Relaxed crystal structures

CsTi2(PO3F)2(PO4)F2 (P2/c), relaxed in r2SCAN:
{"group": "P2/c", "cell": {"a": 8.585, "b": 8.419, "c": 8.796, "beta": 93.82}, "sites": [["Cs", "2e", 0, 0.1007, 0.25], ["Ti", "4g", 0.3404, 0.2452, 0.962], ["P", "2f", 0.5, 0.0405, 0.25], ["P", "4g", 0.3058, 0.3928, 0.5997], ["O", "4g", 0.27, 0.4347, 0.0654], ["O", "4g", 0.3077, 0.3586, 0.7679], ["O", "4g", 0.4076, 0.0616, 0.8559], ["O", "4g", 0.3817, 0.1436, 0.1564], ["O", "4g", 0.4433, 0.3284, 0.5214], ["F", "4g", 0.1407, 0.1682, 0.9488], ["F", "4g", 0.1624, 0.2995, 0.5267]]}

TiNb2O7 (C2/m), relaxed in r2SCAN:
{"group": "C2/m", "cell": {"a": 20.434, "b": 3.76, "c": 12.016, "beta": 119.55}, "sites": [["Ti", "2a", 0, 0, 0], ["Nb", "4i", 0.1761, 0, -0.017], ["Nb", "4i", 0.1059, 0, 0.3636], ["Nb", "4i", 0.2911, 0, 0.3563], ["Ti", "4i", 0.9258, 0, 0.3722], ["O", "2b", 0, 0.5, 0], ["O", "4i", 0.0989, 0, 0.0123], ["O", "4i", 0.0485, 0, 0.1963], ["O", "4i", 0.2468, 0, 0.1874], ["O", "4i", 0.8781, 0, 0.1976], ["O", "4i", 0.2079, 0, 0.3806], ["O", "4i", 0.0264, 0, 0.4204], ["O", "4i", 0.2916, 0, -0.0009], ["O", "4i", 0.4029, 0, 0.3777], ["O", "4i", 0.1743, 0, 0.5993], ["O", "4i", 0.3726, 0, 0.5808]]}

TiNb2O7 (Cm), relaxed in r2SCAN:
{"group": "Cm", "cell": {"a": 20.475, "b": 3.78, "c": 11.925, "beta": 119.85}, "sites": [["Nb", "2a", 0.005, 0, 0.012], ["Nb", "2a", 0.1772, 0, -0.0261], ["Nb", "2a", 0.8206, 0, 0.0054], ["Ti", "2a", 0.112, 0, 0.3683], ["Nb", "2a", 0.8946, 0, 0.6299], ["Nb", "2a", 0.2905, 0, 0.3507], ["Nb", "2a", 0.7071, 0, 0.6285], ["Ti", "2a", 0.9266, 0, 0.3656], ["Ti", "2a", 0.0727, 0, 0.6134], ["O", "2a", -0.0014, 0.5, -0.0104], ["O", "2a", 0.0993, 0, 0.007], ["O", "2a", 0.9, 0, 0.9768], ["O", "2a", 0.0501, 0, 0.1955], ["O", "2a", 0.953, 0, 0.7992], ["O", "2a", 0.2463, 0, 0.1793], ["O", "2a", 0.7514, 0, 0.8014], ["O", "2a", 0.876, 0, 0.1849], ["O", "2a", 0.1219, 0, 0.796], ["O", "2a", 0.2081, 0, 0.3747], ["O", "2a", 0.7932, 0, 0.613], ["O", "2a", 0.0259, 0, 0.4145], ["O", "2a", 0.9735, 0, 0.5719], ["O", "2a", 0.2896, 0, -0.0112], ["O", "2a", 0.7084, 0, -0.0079], ["O", "2a", 0.4026, 0, 0.3684], ["O", "2a", 0.5967, 0, 0.6164], ["O", "2a", 0.1733, 0, 0.5889], ["O", "2a", 0.8255, 0, 0.3945], ["O", "2a", 0.3739, 0, 0.5757], ["O", "2a", 0.6287, 0, 0.415]]}

RbTi2O2F5 (Pmm2), relaxed in r2SCAN:
{"group": "Pmm2", "cell": {"a": 3.896, "b": 10.268, "c": 3.798}, "sites": [["Rb", "1d", 0.5, 0.5, 0.5], ["Ti", "2g", 0, 0.19, 0.0398], ["O", "2g", 0, 0.1909, 0.4841], ["F", "1a", 0, 0, 0.9814], ["F", "2h", 0.5, 0.1915, 0.9839], ["F", "2g", 0, 0.3732, 0.9879]]}

RbTi2O2F5 (Pmmm), relaxed in r2SCAN:
{"group": "Pmmm", "cell": {"a": 3.919, "b": 10.318, "c": 3.686}, "sites": [["Rb", "1h", 0.5, 0.5, 0.5], ["Ti", "2m", 0, 0.1903, 0], ["O", "2n", 0, 0.1899, 0.5], ["F", "1a", 0, 0, 0], ["F", "2o", 0.5, 0.1935, 0], ["F", "2m", 0, 0.3737, 0]]}

Hg3TiGeF10 (P21), relaxed in r2SCAN:
{"group": "P2_1", "cell": {"a": 8.138, "b": 5.105, "c": 15.609, "beta": 128.48}, "sites": [["Hg", "2a", 0.0073, 0, 0.7466], ["Hg", "2a", 0.8613, 0.25, 0.8298], ["Hg", "2a", 0.1628, 0.7606, 0.6666], ["Ti", "2a", 0.5891, 0.237, 0.9442], ["F", "2a", 0.5744, 0.542, 0.0231], ["F", "2a", 0.7471, 0.4372, 0.9189], ["F", "2a", 0.5922, 0.9602, 0.8755], ["F", "2a", 0.8287, 0.1481, 0.0804], ["F", "2a", 0.3404, 0.3646, 0.8214], ["Ge", "2a", 0.4223, 0.7637, 0.5561], ["F", "2a", 0.4272, 0.4725, 0.477], ["F", "2a", 0.2817, 0.5518, 0.5831], ["F", "2a", 0.4188, 0.0246, 0.6279], ["F", "2a", 0.1893, 0.8551, 0.4291], ["F", "2a", 0.6682, 0.6503, 0.67]]}

Hg3TiMoO2F8 (P21), relaxed in r2SCAN:
{"group": "P2_1", "cell": {"a": 8.492, "b": 5.124, "c": 15.474, "beta": 129.5}, "sites": [["Hg", "2a", 0.0017, 0, 0.7519], ["Hg", "2a", 0.8553, 0.2498, 0.8325], ["Hg", "2a", 0.1443, 0.7593, 0.6691], ["Ti", "2a", 0.5753, 0.2282, 0.9386], ["F", "2a", 0.5718, 0.5293, 0.0233], ["F", "2a", 0.7192, 0.4314, 0.9096], ["F", "2a", 0.5671, 0.9551, 0.8643], ["F", "2a", 0.8159, 0.1364, 0.0749], ["F", "2a", 0.3279, 0.3582, 0.8166], ["Mo", "2a", 0.4097, 0.8037, 0.5656], ["F", "2a", 0.4241, 0.4818, 0.479], ["O", "2a", 0.2636, 0.6149, 0.5851], ["O", "2a", 0.4346, 0.0824, 0.6306], ["F", "2a", 0.1881, 0.8969, 0.4158], ["F", "2a", 0.6708, 0.6658, 0.6838]]}

Hg3TiMoO2F8 (Pc), relaxed in r2SCAN:
{"group": "Pc", "cell": {"a": 8.377, "b": 5.153, "c": 15.579, "beta": 129.34}, "sites": [["Hg", "2a", 0.002, 0.7581, 0.002], ["Hg", "2a", 0.8536, -0.0181, 0.0867], ["Hg", "2a", 0.1382, 0.4869, 0.922], ["Ti", "2a", 0.5806, 0.9747, 0.1954], ["F", "2a", 0.5762, 0.2785, 0.2733], ["F", "2a", 0.7319, 0.1736, 0.1673], ["F", "2a", 0.5849, 0.7034, 0.1247], ["F", "2a", 0.8244, 0.8853, 0.3321], ["F", "2a", 0.3326, 0.0956, 0.0686], ["Mo", "2a", 0.4089, 0.5373, 0.8193], ["F", "2a", 0.4274, 0.2216, 0.7287], ["O", "2a", 0.2634, 0.3433, 0.8378], ["O", "2a", 0.4339, 0.8114, 0.8852], ["F", "2a", 0.1878, 0.6324, 0.6715], ["F", "2a", 0.6732, 0.3978, 0.9317]]}

Hg3TiTcO3F7 (Pc), relaxed in r2SCAN:
{"group": "Pc", "cell": {"a": 8.223, "b": 5.262, "c": 15.442, "beta": 129.94}, "sites": [["Hg", "2a", 0.002, 0.7653, 0.002], ["Hg", "2a", 0.8528, 1.0123, 0.0823], ["Hg", "2a", 0.1303, 0.479, 0.9204], ["Ti", "2a", 0.5791, 0.9797, 0.1926], ["F", "2a", 0.5755, 0.2728, 0.271], ["F", "2a", 0.7269, 0.1878, 0.1624], ["F", "2a", 0.591, 0.7179, 0.1221], ["F", "2a", 0.8364, 0.895, 0.3307], ["F", "2a", 0.3221, 0.0905, 0.0608], ["Tc", "2a", 0.425, 0.529, 0.8271], ["F", "2a", 0.4282, 0.2129, 0.7264], ["O", "2a", 0.272, 0.3369, 0.8398], ["O", "2a", 0.4253, 0.8055, 0.8812], ["F", "2a", 0.1956, 0.6053, 0.6711], ["O", "2a", 0.6749, 0.4163, 0.9269]]}

TiTa2O7 (Cm), relaxed in r2SCAN:
{"group": "Cm", "cell": {"a": 20.454, "b": 3.801, "c": 11.885, "beta": 120.11}, "sites": [["Ta", "2a", 0.003, 0, 0.004], ["Ta", "2a", 0.1787, 0, 0.9769], ["Ta", "2a", 0.8178, 0, 0.9972], ["Ti", "2a", 0.1111, 0, 0.363], ["Ta", "2a", 0.8924, 0, 0.6259], ["Ta", "2a", 0.2917, 0, 0.3512], ["Ta", "2a", 0.704, 0, 0.6224], ["Ti", "2a", 0.9259, 0, 0.3598], ["Ti", "2a", 0.0723, 0, 0.6149], ["O", "2a", 0.999, 0.5, 0.9898], ["O", "2a", 0.0986, 0, 0.0041], ["O", "2a", 0.9, 0, 0.976], ["O", "2a", 0.0503, 0, 0.1924], ["O", "2a", 0.952, 0, 0.7985], ["O", "2a", 0.2458, 0, 0.1763], ["O", "2a", 0.7511, 0, 0.8002], ["O", "2a", 0.8742, 0, 0.182], ["O", "2a", 0.1222, 0, 0.7943], ["O", "2a", 0.2081, 0, 0.373], ["O", "2a", 0.7925, 0, 0.611], ["O", "2a", 0.0254, 0, 0.4116], ["O", "2a", 0.9725, 0, 0.5715], ["O", "2a", 0.2893, 0, 0.9875], ["O", "2a", 0.7076, 0, 0.9894], ["O", "2a", 0.401, 0, 0.3672], ["O", "2a", 0.5966, 0, 0.6136], ["O", "2a", 0.1742, 0, 0.5893], ["O", "2a", 0.8237, 0, 0.3944], ["O", "2a", 0.3728, 0, 0.5728], ["O", "2a", 0.6293, 0, 0.4148]]}

Hg3TiMoO2F8 (P-1), relaxed in r2SCAN:
{"group": "P-1", "cell": {"a": 8.356, "b": 5.133, "c": 15.638, "alpha": 88.92, "beta": 129.26, "gamma": 91.28}, "sites": [["Hg", "1a", 0, 0, 0], ["Hg", "1g", 0, 0.5, 0.5], ["Hg", "2i", 0.8362, 0.2336, 0.0721], ["Hg", "2i", 0.1203, 0.757, 0.4062], ["Ti", "2i", 0.5839, 0.232, 0.1911], ["F", "2i", 0.5802, 0.5301, 0.2699], ["F", "2i", 0.7365, 0.4318, 0.1618], ["F", "2i", 0.5847, 0.9598, 0.1206], ["F", "2i", 0.8281, 0.1414, 0.3265], ["F", "2i", 0.3383, 0.3556, 0.065], ["Mo", "2i", 0.4086, 0.7067, 0.3135], ["F", "2i", 0.4285, 0.0287, 0.2233], ["O", "2i", 0.2585, 0.8985, 0.3278], ["O", "2i", 0.432, 0.4326, 0.3806], ["F", "2i", 0.1911, 0.6074, 0.1664], ["F", "2i", 0.6722, 0.8518, 0.4257]]}

Hg3TiMoO2F8 (P1), relaxed in r2SCAN:
{"group": "P1", "cell": {"a": 7.663, "b": 5.453, "c": 7.901, "alpha": 90.28, "beta": 125.42, "gamma": 89.32}, "sites": [["Hg", "1a", 0, 0, 0], ["Hg", "1a", 0.8536, 0.3012, 0.1478], ["Hg", "1a", 0.1369, 0.644, 0.8855], ["Ti", "1a", 0.5871, 0.2343, 0.3885], ["F", "1a", 0.4391, 0.4801, 0.4491], ["F", "1a", 0.4563, -0.016, 0.4508], ["F", "1a", 0.7052, 0.4699, 0.3094], ["F", "1a", 0.7115, -0.002, 0.3332], ["F", "1a", 0.8172, 0.2724, 0.6614], ["F", "1a", 0.3407, 0.2555, 0.1147], ["Mo", "1a", 0.3559, 0.7305, 0.6052], ["O", "1a", 0.282, 0.5126, 0.7084], ["O", "1a", 0.3138, 0.9915, 0.6901], ["F", "1a", 0.0991, 0.7257, 0.3312], ["F", "1a", 0.6559, 0.7012, 0.8026]]}
